Relaxed crystal structures

TlAg2AlS4 (I-4), relaxed in r2SCAN+rVV10:
{"group": "I-4", "cell": {"a": 5.811, "c": 10.918}, "sites": [["Ag", "2a", 0, 0, 0], ["Ag", "2c", 0, 0.5, 0.25], ["Al", "2b", 0, 0, 0.5], ["Tl", "2d", 0, 0.5, 0.75], ["S", "8g", 0.2698, 0.2728, 0.1145]]}

LiAg2VS4 (I-4), relaxed in r2SCAN+rVV10:
{"group": "I-4", "cell": {"a": 5.618, "c": 10.676}, "sites": [["Ag", "2a", 0, 0, 0], ["Ag", "2c", 0, 0.5, 0.25], ["Li", "2b", 0, 0, 0.5], ["V", "2d", 0, 0.5, 0.75], ["S", "8g", 0.2867, 0.2304, 0.1332]]}

Ag2PbBeS4 (I-4), relaxed in r2SCAN+rVV10:
{"group": "I-4", "cell": {"a": 5.73, "c": 10.52}, "sites": [["Ag", "2a", 0, 0, 0], ["Ag", "2c", 0, 0.5, 0.25], ["Be", "2b", 0, 0, 0.5], ["Pb", "2d", 0, 0.5, 0.75], ["S", "8g", 0.2803, 0.2831, 0.1084]]}

Ag4PbMg2SnS8 (P-4), relaxed in r2SCAN+rVV10:
{"group": "P-4", "cell": {"a": 5.825, "c": 11.272}, "sites": [["Pb", "1a", 0, 0, 0], ["Sn", "1d", 0.5, 0.5, 0.5], ["Ag", "1b", 0, 0, 0.5], ["Ag", "1c", 0.5, 0.5, 0], ["Ag", "2g", 0, 0.5, 0.2539], ["Mg", "2g", 0, 0.5, 0.7473], ["S", "4h", 0.7574, 0.2548, 0.8693], ["S", "4h", 0.2681, 0.7472, 0.3772]]}

Ag2PbMgS4 (I-4), relaxed in r2SCAN:
{"group": "I-4", "cell": {"a": 5.87, "c": 11.444}, "sites": [["Ag", "2a", 0, 0, 0], ["Ag", "2c", 0, 0.5, 0.25], ["Mg", "2b", 0, 0, 0.5], ["Pb", "2d", 0, 0.5, 0.75], ["S", "8g", 0.258, 0.2552, 0.1214]]}

Li2Ag8Pb5Mg5S20 (I-4), relaxed in r2SCAN:
{"group": "I-4", "cell": {"a": 13.056, "c": 11.395}, "sites": [["Li", "2a", 0, 0, 0], ["Li", "2d", 0, 0.5, 0.75], ["Ag", "8g", 0.4038, 0.802, 0.0023], ["Ag", "8g", 0.4015, 0.3043, 0.7458], ["Mg", "2b", 0, 0, 0.5], ["Mg", "8g", 0.3982, 0.8002, 0.4985], ["Pb", "2c", 0, 0.5, 0.25], ["Pb", "8g", 0.3994, 0.2992, 0.2531], ["S", "8g", 0.1504, 0.0468, 0.1148], ["S", "8g", 0.5548, 0.854, 0.1281], ["S", "8g", 0.9551, 0.6508, 0.1205], ["S", "8g", 0.3541, 0.4485, 0.1214], ["S", "8g", 0.7519, 0.2534, 0.1219]]}

Li2Ag8Pb5Mg5S20 (I-4), relaxed in r2SCAN+rVV10:
{"group": "I-4", "cell": {"a": 12.986, "c": 11.338}, "sites": [["Li", "2a", 0, 0, 0], ["Li", "2d", 0, 0.5, 0.75], ["Ag", "8g", 0.4041, 0.8022, 0.0025], ["Ag", "8g", 0.4017, 0.305, 0.7451], ["Mg", "2b", 0, 0, 0.5], ["Mg", "8g", 0.398, 0.8007, 0.4984], ["Pb", "2c", 0, 0.5, 0.25], ["Pb", "8g", 0.3991, 0.2993, 0.2536], ["S", "8g", 0.1499, 0.0466, 0.1138], ["S", "8g", 0.5544, 0.8545, 0.1289], ["S", "8g", 0.9547, 0.6512, 0.1203], ["S", "8g", 0.3537, 0.4488, 0.1212], ["S", "8g", 0.7514, 0.2544, 0.122]]}

Li2Ag8Pb5Mg5S20 (C2), relaxed in r2SCAN+rVV10:
{"group": "I2", "cell": {"a": 13.034, "b": 11.249, "c": 13.03, "beta": 89.99}, "sites": [["Li", "4c", 0.7996, 0.0001, 0.3992], ["Ag", "2a", 0, -0.0004, 0], ["Ag", "4c", 0.5988, -0.0001, 0.8002], ["Ag", "2b", 0.5, 0.7356, 0], ["Ag", "4c", 0.3003, 0.7572, 0.4037], ["Ag", "4c", 0.6033, 0.2503, 0.296], ["Mg", "2a", 0, 0.4973, 0], ["Mg", "4c", 0.8019, 0.5018, 0.4009], ["Mg", "4c", 0.599, 0.5003, 0.7976], ["Pb", "2b", 0.5, 0.2568, 0], ["Pb", "4c", 0.3004, 0.247, 0.402], ["Pb", "4c", 0.6014, 0.75, 0.2974], ["S", "4c", 0.0514, 0.1258, 0.1524], ["S", "4c", 0.8463, 0.1112, 0.551], ["S", "4c", 0.6495, 0.1254, 0.9532], ["S", "4c", 0.4532, 0.1215, 0.3537], ["S", "4c", 0.2485, 0.1147, 0.7503], ["S", "4c", 0.8452, 0.8794, 0.0515], ["S", "4c", 0.6499, 0.8843, 0.4447], ["S", "4c", 0.4473, 0.8755, 0.8552], ["S", "4c", 0.2456, 0.8779, 0.2481], ["S", "4c", 0.0511, 0.8856, 0.65]]}

Li2Ag8Pb5Mg5S20 (I-4), relaxed in r2SCAN+rVV10:
{"group": "I-4", "cell": {"a": 11.921, "c": 11.002}, "sites": [["Li", "2a", 0, 0, 0], ["Li", "2d", 0, 0.5, 0.75], ["Ag", "8g", 0.4004, 0.7994, 0.0021], ["Ag", "8g", 0.3999, 0.2992, 0.7481], ["Mg", "2b", 0, 0, 0.5], ["Mg", "8g", 0.4023, 0.7999, 0.4998], ["Pb", "2c", 0, 0.5, 0.25], ["Pb", "8g", 0.401, 0.2985, 0.2515], ["S", "4e", 0, 0, 0.258], ["S", "4f", 0, 0.5, -0.0044], ["S", "8g", 0.3983, 0.7972, 0.2675], ["S", "8g", 0.4034, 0.7991, 0.7354], ["S", "8g", 0.4044, 0.3002, -0.0024], ["S", "8g", 0.3963, 0.2959, 0.4996]]}

Li2Ag8Pb5Mg5S20 (I-4), relaxed in r2SCAN:
{"group": "I-4", "cell": {"a": 11.963, "c": 11.097}, "sites": [["Li", "2a", 0, 0, 0], ["Li", "2d", 0, 0.5, 0.75], ["Ag", "8g", 0.4005, 0.7993, 0.0022], ["Ag", "8g", 0.3999, 0.2992, 0.7477], ["Mg", "2b", 0, 0, 0.5], ["Mg", "8g", 0.4023, 0.7999, 0.4999], ["Pb", "2c", 0, 0.5, 0.25], ["Pb", "8g", 0.4011, 0.2984, 0.2516], ["S", "4e", 0, 0, 0.2588], ["S", "4f", 0, 0.5, -0.0037], ["S", "8g", 0.3978, 0.7965, 0.2689], ["S", "8g", 0.404, 0.7988, 0.7343], ["S", "8g", 0.4051, 0.3, -0.0015], ["S", "8g", 0.3959, 0.2951, 0.4983]]}
